Relaxed point defects in VYO4 (I41/a)

Each is one defect in a periodic cell, named by the atoms that it adds and removes. Nearby atoms may have rearranged, and its site needn't be the most stable one. Unless it was free, the lattice is the bulk crystal's, which may come from another functional.

One O vacancy (O63V16Y16, net moment 2 μB), relaxed in r2SCAN:
95
Lattice="-10.0559 0 0 0 -10.0559 0 15.0838 15.0838 11.2035" pbc="T T T"
O -3.696 -8.084 0.522
O -6.225 -4.494 0.511
O -1.224 -4.502 0.543
O -3.694 -3.075 0.543
O -8.712 -3.041 0.495
O -1.287 0.44 0.528
O -6.183 0.471 0.485
O -8.583 -8.103 0.595
V -0.242 -8.262 0.836
Y -7.401 -1.332 1.327
Y -7.51 -6.254 1.382
Y -2.526 -6.222 1.434
V -4.978 -3.774 1.433
V 0.054 -3.741 1.401
Y -2.456 -1.252 1.437
V -4.973 1.258 1.42
O 0.779 -4.967 2.339
O -5.701 -2.475 2.323
O -0.627 -2.407 2.301
O -5.737 2.525 2.295
O -0.767 2.728 2.263
O -4.283 -5.045 2.353
O -4.256 -0.004 2.367
O 3.086 0.007 3.186
O -1.779 -4.971 3.323
O 3.271 -5.022 3.305
O 1.827 -2.433 3.315
O -1.621 -0.015 3.31
O -3.227 2.52 3.321
O 1.78 2.544 3.32
O -3.206 -2.475 3.363
V 2.528 -3.755 4.2
Y 5.028 -1.25 4.227
V -2.468 1.231 4.184
V 2.478 1.262 4.194
Y 5.029 3.732 4.215
Y -0.017 3.765 4.168
V -2.529 -3.768 4.269
Y -0.033 -1.373 4.326
O 1.169 0.489 5.026
O 3.796 -3.055 5.13
O 6.333 0.486 5.108
O 3.809 1.92 5.079
O -1.243 1.98 5.112
O 6.257 5.52 5.13
O 1.248 5.567 5.089
O -1.235 -3.064 5.186
O 3.786 -0.539 6.083
O 1.263 3.015 6.081
O 6.258 3.017 6.118
O -1.23 4.461 6.102
O 3.802 4.465 6.092
O 6.289 8.019 6.11
O -1.257 -0.542 6.157
O 1.271 8.031 6.154
Y 0.015 1.241 6.997
Y 5.03 1.236 7.027
V 2.531 3.746 6.99
V 7.556 3.718 7.005
Y 0.03 6.224 7.027
Y 5.064 6.233 7.044
V 7.547 8.734 7.043
V 2.549 8.78 7.034
O 8.281 2.426 7.887
O 3.263 2.487 7.892
O 1.828 5.032 7.901
O 6.863 4.984 7.93
O 8.325 7.482 7.919
O 1.796 10.064 7.882
O 3.329 7.557 7.97
O 6.738 9.944 7.988
O 5.802 2.507 8.925
O 10.817 2.476 8.888
O 4.329 5.005 8.936
O 9.378 5.003 8.904
O 5.862 7.374 8.901
O 10.837 7.487 8.896
O 9.355 10.039 8.897
O 4.273 10.167 8.915
V 5.178 8.819 9.632
V 10.11 3.74 9.806
Y 12.591 6.242 9.812
Y 7.61 6.26 9.837
V 10.12 8.777 9.789
Y 7.57 11.256 9.811
Y 12.624 11.306 9.808
V 5.077 3.753 9.854
O 11.386 4.448 10.708
O 8.885 8.051 10.72
O 6.426 9.533 10.712
O 11.409 9.504 10.678
O 8.837 13.049 10.702
O 13.864 13.051 10.729
O 6.338 4.502 10.785
O 13.993 7.918 10.781
